Relaxed crystal structures

YFe3 (P63/mmc), relaxed in r2SCAN:
{"group": "P6_3/mmc", "cell": {"a": 5.187, "c": 16.257}, "sites": [["Y", "2c", "1/3", "2/3", 0.25], ["Y", "4f", "1/3", "2/3", 0.0368], ["Fe", "2a", 0, 0, 0], ["Fe", "2b", 0, 0, 0.25], ["Fe", "2d", "1/3", "2/3", 0.75], ["Fe", "12k", 0.1655, 0.331, 0.6298]]}

FeGa (P6/mmm), relaxed in r2SCAN:
{"group": "P6/mmm", "cell": {"a": 4.987, "c": 4.16}, "sites": [["Fe", "3f", 0.5, 0, 0], ["Ga", "1a", 0, 0, 0], ["Ga", "2d", "1/3", "2/3", 0.5]]}
